Relaxed structures from a DFT study of Zn substituting for Ni at the (110) twin boundary in MnP-type NiSi

They can include metastable forms and reference structures, such as a clean host or a free molecule. Learned potentials proposed many of the starting structures, and made any amorphous part.

A slab (Ni71Si72Zn), relaxed in r2SCAN with the first 24 atoms held:
144
Lattice="5.5689 6.1081 0 -5.5689 6.1081 0 0 0 37.12" pbc="T T F"
Si -1.821 2.359 17.306
Si -1.821 8.467 17.306
Ni 0.339 1.717 17.931
Ni -2.386 4.613 17.909
Ni 3.183 4.613 17.909
Ni 0.339 7.825 17.931
Si 1.032 3.9 18.268
Si 1.032 10.008 18.268
Si -3.737 6.305 18.835
Si 1.832 6.305 18.835
Ni -0.304 5.476 19.248
Ni -3.089 8.527 19.225
Ni 2.48 8.527 19.225
Ni -0.304 11.584 19.248
Si -0.96 3.261 19.644
Si -0.96 9.369 19.644
Si -1.754 6.962 20.218
Si 3.815 6.962 20.218
Ni -2.452 4.786 20.535
Ni 3.117 4.786 20.535
Ni 0.395 1.574 20.56
Ni 0.395 7.682 20.56
Si -4.607 5.432 21.175
Si 0.962 5.431 21.175
Si -1.678 5.714 6.49
Si 3.891 5.714 6.491
Ni 0.268 0.665 6.888
Ni -2.466 3.626 6.942
Ni 3.103 3.626 6.942
Ni 0.268 6.773 6.888
Si 0.972 2.782 7.089
Si 0.972 8.89 7.089
Si -3.854 5.218 7.542
Si 1.715 5.218 7.542
Ni -3.097 7.355 8.02
Ni 2.472 7.355 8.02
Ni -0.347 4.447 8.071
Ni -0.347 10.555 8.071
Si -0.966 6.739 8.691
Si 4.603 6.739 8.691
Si -1.859 2.968 8.978
Si -1.859 9.076 8.978
Ni 0.361 2.299 9.463
Ni -2.452 5.243 9.476
Ni 3.117 5.243 9.476
Ni 0.361 8.408 9.463
Si 0.935 4.535 9.973
Si 0.935 10.643 9.973
Si -3.68 6.992 10.336
Si 1.889 6.992 10.335
Ni 2.45 3.129 10.918
Ni -0.332 6.24 10.872
Ni 5.237 6.24 10.872
Ni 2.45 9.237 10.918
Si -0.926 2.393 11.379
Si -0.926 8.501 11.379
Si -1.857 4.843 11.763
Si 3.712 4.843 11.763
Ni 0.348 4.103 12.25
Ni -2.438 7.094 12.316
Ni 3.131 7.094 12.316
Ni 0.348 10.211 12.25
Si -4.627 6.369 12.77
Si 0.942 6.369 12.77
Si 1.857 2.696 13.176
Si 1.857 8.805 13.176
Ni -0.328 1.974 13.664
Ni -3.115 4.957 13.698
Ni 2.454 4.958 13.698
Ni -0.329 8.082 13.664
Si -0.923 4.232 14.151
Si -0.923 10.34 14.15
Si -1.835 6.657 14.596
Si 3.734 6.657 14.596
Ni -5.215 5.936 15.036
Ni 0.354 5.936 15.037
Ni -2.43 2.81 15.075
Ni -2.43 8.919 15.074
Si 0.942 2.056 15.608
Si 0.942 8.164 15.608
Si -3.677 4.532 15.966
Si 1.892 4.532 15.966
Ni -0.319 3.791 16.379
Ni -0.319 9.899 16.379
Ni -3.122 6.759 16.512
Ni 2.448 6.759 16.513
Si -0.887 6.076 17
Si 4.683 6.076 16.999
Si 1.899 3.036 21.473
Si 1.893 9.145 21.462
Ni -0.34 3.725 21.956
Ni -0.344 9.833 21.956
Ni -3.106 6.863 22.108
Ni 2.464 6.858 22.109
Si -0.89 1.492 22.503
Si -0.894 7.606 22.51
Si -1.843 5.129 22.867
Si 3.727 5.127 22.869
Ni -2.432 2.903 23.415
Ni -5.215 5.883 23.409
Ni 0.351 5.885 23.408
Ni -2.433 9.009 23.445
Si 0.957 3.631 23.867
Si 0.957 9.73 23.858
Si -3.713 7.309 24.341
Si 1.851 7.32 24.334
Ni -0.328 1.933 24.749
Ni -3.113 5.054 24.806
Ni 2.455 5.064 24.802
Ni -0.333 8.042 24.767
Si -0.931 5.793 25.32
Si 4.643 5.805 25.32
Si -1.842 3.336 25.659
Si -1.843 9.461 25.707
Ni 0.342 4.075 26.128
Ni 0.364 10.2 26.105
Ni -2.432 7.201 26.236
Ni 3.124 7.192 26.221
Si 0.917 1.823 26.719
Si 0.898 7.928 26.729
Si -3.731 5.506 27.109
Si 1.822 5.492 27.095
Ni 2.428 9.361 27.528
Ni 2.454 3.239 27.607
Ni -0.331 6.204 27.607
Ni 5.264 6.197 27.631
Si -0.969 3.951 28.041
Si -0.889 10.126 28.016
Si -1.793 7.635 28.497
Si 3.718 7.635 28.463
Ni 0.303 2.267 28.923
Ni -2.422 5.445 28.939
Ni 3.114 5.362 28.932
Ni 0.331 8.469 28.993
Si -4.476 6.167 29.624
Si 0.939 6.195 29.58
Si 1.993 9.816 29.847
Si 1.686 3.835 29.865
Ni -0.378 4.498 30.139
Ni 2.438 7.64 30.243
Ni -3.117 7.91 30.174
Si -1.431 9.551 30.352
Si -1.327 2.635 30.817
Zn 4.5 6.102 30.801

A slab (Ni71Si72Zn), relaxed in r2SCAN with the first 24 atoms held:
144
Lattice="5.5689 6.1081 0 -5.5689 6.1081 0 0 0 37.12" pbc="T T F"
Si -1.821 2.359 17.306
Si -1.821 8.467 17.306
Ni 0.339 1.717 17.931
Ni -2.386 4.613 17.909
Ni 3.183 4.613 17.909
Ni 0.339 7.825 17.931
Si 1.032 3.9 18.268
Si 1.032 10.008 18.268
Si -3.737 6.305 18.835
Si 1.832 6.305 18.835
Ni -0.304 5.476 19.248
Ni -3.089 8.527 19.225
Ni 2.48 8.527 19.225
Ni -0.304 11.584 19.248
Si -0.96 3.261 19.644
Si -0.96 9.369 19.644
Si -1.754 6.962 20.218
Si 3.815 6.962 20.218
Ni -2.452 4.786 20.535
Ni 3.117 4.786 20.535
Ni 0.395 1.574 20.56
Ni 0.395 7.682 20.56
Si -4.607 5.432 21.175
Si 0.962 5.431 21.175
Si -1.689 5.706 6.479
Si 3.836 5.792 6.483
Zn -2.228 9.441 6.69
Ni 0.276 0.609 6.859
Ni -2.471 3.61 6.934
Ni 0.261 6.757 6.864
Si 0.88 2.736 7.082
Si 0.963 8.874 7.054
Si 1.699 5.203 7.531
Si -3.85 5.195 7.561
Ni -3.077 7.38 8
Ni 2.474 7.35 8.009
Ni -0.379 10.531 8.039
Ni -0.351 4.433 8.051
Si -0.945 6.71 8.689
Si 4.621 6.726 8.677
Si -1.854 2.955 8.97
Si -1.826 9.056 9.063
Ni 3.114 5.218 9.421
Ni 0.373 2.292 9.454
Ni -2.459 5.238 9.472
Ni 0.375 8.393 9.459
Si 0.934 4.525 9.966
Si 0.928 10.629 9.962
Si -3.678 6.984 10.339
Si 1.899 6.97 10.329
Ni 2.444 3.124 10.932
Ni -0.331 6.228 10.878
Ni 5.234 6.232 10.859
Ni 2.452 9.221 10.903
Si -0.925 2.388 11.374
Si -0.918 8.486 11.392
Si -1.863 4.83 11.763
Si 3.709 4.842 11.759
Ni 0.347 4.098 12.249
Ni 0.35 10.207 12.243
Ni -2.44 7.082 12.32
Ni 3.134 7.087 12.311
Si -4.632 6.363 12.767
Si 0.946 6.365 12.77
Si 1.857 2.691 13.18
Si 1.864 8.805 13.171
Ni -0.329 1.973 13.662
Ni -3.115 4.957 13.701
Ni 2.457 4.956 13.699
Ni -0.325 8.078 13.664
Si -0.923 4.232 14.15
Si -0.919 10.338 14.148
Si -1.834 6.656 14.6
Si 3.735 6.658 14.595
Ni -5.215 5.936 15.036
Ni 0.355 5.935 15.037
Ni -2.429 2.812 15.075
Ni -2.428 8.918 15.074
Si 0.942 2.055 15.608
Si 0.943 8.164 15.607
Si -3.678 4.532 15.967
Si 1.892 4.531 15.966
Ni -0.318 3.791 16.379
Ni -0.318 9.899 16.378
Ni -3.122 6.758 16.514
Ni 2.448 6.758 16.512
Si -0.886 6.076 17
Si 4.684 6.076 16.999
Si 1.897 3.034 21.468
Si 1.897 9.143 21.468
Ni -0.342 3.724 21.956
Ni -0.342 9.832 21.956
Ni -3.106 6.861 22.112
Ni 2.463 6.861 22.111
Si -0.892 1.495 22.507
Si -0.892 7.603 22.507
Si -1.838 5.13 22.864
Si 3.731 5.13 22.864
Ni -2.435 2.902 23.431
Ni -5.216 5.883 23.408
Ni 0.353 5.883 23.407
Ni -2.435 9.01 23.431
Si 0.954 3.628 23.864
Si 0.954 9.736 23.864
Si -3.718 7.316 24.341
Si 1.851 7.315 24.341
Ni -0.333 1.936 24.758
Ni -3.113 5.062 24.791
Ni 2.456 5.062 24.792
Ni -0.333 8.044 24.758
Si -0.927 5.799 25.323
Si 4.642 5.8 25.323
Si -1.86 3.34 25.685
Si -1.86 9.448 25.685
Ni 0.35 4.077 26.116
Ni 0.35 10.185 26.116
Ni -2.436 7.2 26.231
Ni 3.133 7.2 26.231
Si 0.909 1.817 26.721
Si 0.909 7.926 26.721
Si -3.727 5.487 27.081
Si 1.842 5.488 27.081
Ni 2.439 3.239 27.599
Ni -0.316 6.192 27.611
Ni 5.253 6.192 27.611
Ni 2.44 9.347 27.599
Si -0.97 3.976 27.994
Si -0.971 10.084 27.993
Si -1.795 7.628 28.52
Si 3.774 7.629 28.52
Ni 0.311 2.35 28.91
Ni -2.43 5.446 28.912
Ni 3.139 5.446 28.911
Ni 0.311 8.458 28.91
Si -4.502 6.297 29.512
Si 1.067 6.297 29.511
Si 1.751 3.906 29.874
Si 1.749 10.014 29.875
Ni -0.296 4.686 30.008
Ni -0.298 10.795 30.007
Ni -3.199 7.906 30.16
Ni 2.37 7.906 30.16
Si -1.512 3.049 30.622
Si -1.51 9.154 30.623

A slab (Ni71Si72Zn), relaxed in r2SCAN with the first 24 atoms held:
144
Lattice="5.5689 6.1081 0 -5.5689 6.1081 0 0 0 37.12" pbc="T T F"
Si -1.821 2.359 17.306
Si -1.821 8.467 17.306
Ni 0.339 1.717 17.931
Ni -2.386 4.613 17.909
Ni 3.183 4.613 17.909
Ni 0.339 7.825 17.931
Si 1.032 3.9 18.268
Si 1.032 10.008 18.268
Si -3.737 6.305 18.835
Si 1.832 6.305 18.835
Ni -0.304 5.476 19.248
Ni -3.089 8.527 19.225
Ni 2.48 8.527 19.225
Ni -0.304 11.584 19.248
Si -0.96 3.261 19.644
Si -0.96 9.369 19.644
Si -1.754 6.962 20.218
Si 3.815 6.962 20.218
Ni -2.452 4.786 20.535
Ni 3.117 4.786 20.535
Ni 0.395 1.574 20.56
Ni 0.395 7.682 20.56
Si -4.607 5.432 21.175
Si 0.962 5.431 21.175
Si -1.678 5.714 6.49
Si 3.891 5.715 6.491
Ni 0.267 0.665 6.888
Ni -2.466 3.627 6.942
Ni 3.103 3.627 6.942
Ni 0.267 6.773 6.888
Si 0.972 2.782 7.089
Si 0.973 8.891 7.088
Si -3.854 5.218 7.542
Si 1.714 5.218 7.542
Ni -3.097 7.355 8.02
Ni 2.472 7.355 8.02
Ni -0.347 4.448 8.071
Ni -0.347 10.556 8.071
Si -0.966 6.739 8.691
Si 4.603 6.739 8.691
Si -1.859 2.968 8.978
Si -1.859 9.076 8.978
Ni 0.361 2.3 9.463
Ni -2.452 5.243 9.476
Ni 3.117 5.243 9.475
Ni 0.361 8.408 9.463
Si 0.935 4.535 9.973
Si 0.935 10.643 9.973
Si -3.68 6.992 10.336
Si 1.888 6.992 10.336
Ni 2.45 3.129 10.918
Ni -0.332 6.24 10.872
Ni 5.237 6.24 10.872
Ni 2.45 9.237 10.918
Si -0.926 2.394 11.379
Si -0.926 8.502 11.378
Si -1.857 4.843 11.763
Si 3.712 4.843 11.763
Ni 0.348 4.103 12.251
Ni -2.438 7.094 12.316
Ni 3.131 7.094 12.316
Ni 0.348 10.212 12.25
Si -4.627 6.369 12.77
Si 0.942 6.369 12.77
Si 1.857 2.697 13.176
Si 1.857 8.805 13.176
Ni -0.329 1.974 13.664
Ni -3.115 4.958 13.699
Ni 2.454 4.957 13.698
Ni -0.329 8.082 13.664
Si -0.923 4.232 14.151
Si -0.923 10.34 14.151
Si -1.834 6.657 14.596
Si 3.734 6.657 14.597
Ni -5.215 5.936 15.037
Ni 0.354 5.936 15.036
Ni -2.43 2.811 15.074
Ni -2.43 8.919 15.075
Si 0.942 2.056 15.607
Si 0.942 8.164 15.608
Si -3.678 4.532 15.966
Si 1.892 4.532 15.966
Ni -0.319 3.791 16.379
Ni -0.319 9.899 16.379
Ni -3.121 6.759 16.513
Ni 2.447 6.759 16.513
Si -0.886 6.076 16.999
Si 4.682 6.076 17
Si 1.891 3.037 21.457
Si 1.901 9.142 21.47
Ni -0.348 3.725 21.95
Ni -0.337 9.831 21.953
Ni -3.105 6.859 22.11
Ni 2.466 6.86 22.121
Si -0.89 1.497 22.515
Si -0.888 7.6 22.503
Si -1.838 5.13 22.866
Si 3.736 5.129 22.858
Ni -2.432 2.903 23.44
Ni -5.219 5.883 23.421
Ni 0.359 5.888 23.409
Ni -2.433 9.013 23.405
Si 0.95 3.621 23.848
Si 0.968 9.735 23.856
Si -3.716 7.326 24.335
Si 1.867 7.317 24.367
Ni -0.32 8.046 24.749
Ni -0.34 1.937 24.771
Ni -3.11 5.069 24.793
Ni 2.451 5.064 24.777
Si -0.945 5.803 25.302
Si 4.634 5.815 25.339
Si -1.839 9.458 25.632
Si -1.877 3.337 25.718
Ni 0.324 4.074 26.09
Ni 0.379 10.221 26.098
Ni -2.434 7.21 26.217
Ni 3.13 7.196 26.295
Si 0.934 1.827 26.71
Si 0.889 7.961 26.741
Si 1.762 5.508 27.019
Si -3.669 5.484 27.129
Ni 2.443 3.269 27.523
Ni -0.378 6.22 27.595
Ni 5.305 6.215 27.618
Ni 2.457 9.344 27.657
Si -0.977 10.087 27.94
Si -0.898 3.985 28.054
Si -1.904 7.636 28.537
Si 3.885 7.707 28.574
Ni 3.148 5.573 28.722
Ni 0.468 2.333 28.935
Ni 0.213 8.417 28.935
Ni -2.426 5.382 29.036
Si 1.049 6.262 29.457
Si -4.584 6.198 29.564
Si 2.082 3.906 29.805
Si 1.578 9.98 29.91
Ni -0.507 10.746 30.013
Ni -0.08 4.521 30.075
Ni 2.339 7.906 30.095
Si -1.707 3.256 30.618
Zn -3.254 7.654 30.7
Si -1.299 8.87 30.835
